Relaxed structures: In0.4375Ga0.5625As/In0.0625Al0.375Ga0.5625As on In0.375Al0.625As(001)

Each layer is strained to the substrate's lattice, and an alloy is one quasirandom cell.

A superlattice of the two layers (Al9As48Ga27In12), relaxed in r2SCAN:
96
Lattice="8.235 0 0 0 8.235 0 0 0 34.2233" pbc="T T T"
Ga 4.132 4.135 0.801
In 8.21 4.133 0.781
Ga 4.134 8.215 0.806
In 8.213 8.221 0.781
As 2.155 4.202 2.22
As 2.145 8.152 2.242
As 6.085 0.005 2.317
As 6.069 4.115 2.296
In 2.102 2.073 3.723
Ga 6.116 2.075 3.7
Ga 2.109 6.162 3.672
Ga 6.126 6.164 3.676
As 8.233 6.096 4.989
As 8.116 2.152 5.112
As 4.121 6.176 5.12
As 4.226 2.056 5.246
Ga 4.146 4.154 6.546
Ga 8.189 4.163 6.521
In 8.197 8.203 6.547
Ga 4.157 8.195 6.553
As 2.167 0.002 7.947
As 2.059 4.121 7.855
As 6.158 4.225 7.975
As 6.068 8.133 8.065
In 2.128 2.085 9.501
In 6.122 2.083 9.506
In 2.116 6.154 9.497
Ga 6.121 6.159 9.496
As 8.129 6.173 10.869
As 0.008 2.057 10.994
As 4.228 6.16 11.073
As 4.126 2.064 11.199
Ga 4.161 4.152 12.516
In 8.195 4.157 12.51
Ga 4.163 8.191 12.525
In 8.199 8.19 12.508
As 2.166 4.234 13.914
As 2.156 8.114 13.939
As 6.069 4.119 14.044
As 6.087 8.229 14.067
In 2.109 2.07 15.372
Ga 6.114 2.072 15.432
Ga 2.119 6.157 15.414
Ga 6.123 6.159 15.436
As 0.007 6.083 16.723
As 8.149 2.15 16.789
As 4.117 6.174 16.887
As 4.191 2.053 16.952
Ga 8.221 4.132 18.23
In 8.222 8.215 18.236
Ga 4.131 4.129 18.289
Ga 4.133 8.218 18.297
As 2.047 4.115 19.638
As 2.138 0 19.721
As 6.189 4.134 19.673
As 6.097 8.219 19.758
Al 2.067 2.073 21.056
Al 6.17 2.074 21.057
Ga 2.069 6.159 21.054
Al 6.172 6.16 21.082
As 0.002 2.058 22.425
As 4.117 2.073 22.433
As 0.008 6.175 22.438
As 4.113 6.162 22.446
Al 0.003 0 23.81
Ga 4.114 0 23.817
Al 0.003 4.116 23.807
Ga 4.114 4.117 23.816
As 2.054 0.001 25.198
As 6.182 0.001 25.198
As 2.067 4.115 25.177
As 6.169 4.116 25.175
Ga 2.072 2.073 26.566
Al 6.163 2.074 26.564
Ga 2.072 6.161 26.565
Ga 6.165 6.161 26.564
As 0 2.15 27.905
As 0.002 6.091 27.914
As 4.116 2.058 27.955
As 4.117 6.177 27.963
Ga 4.113 0.003 29.346
Ga 4.115 4.115 29.34
In 0.002 0.006 29.394
Ga 0.004 4.118 29.376
As 6.153 4.109 30.748
As 2.178 0.007 30.842
As 6.054 0.01 30.834
As 2.085 4.115 30.759
Al 6.126 6.161 32.129
Al 2.118 2.077 32.183
Al 6.118 2.077 32.171
Ga 2.122 6.162 32.163
As 8.233 2.059 33.425
As 8.221 6.177 33.396
As 4.121 2.073 33.645
As 4.145 6.162 33.61
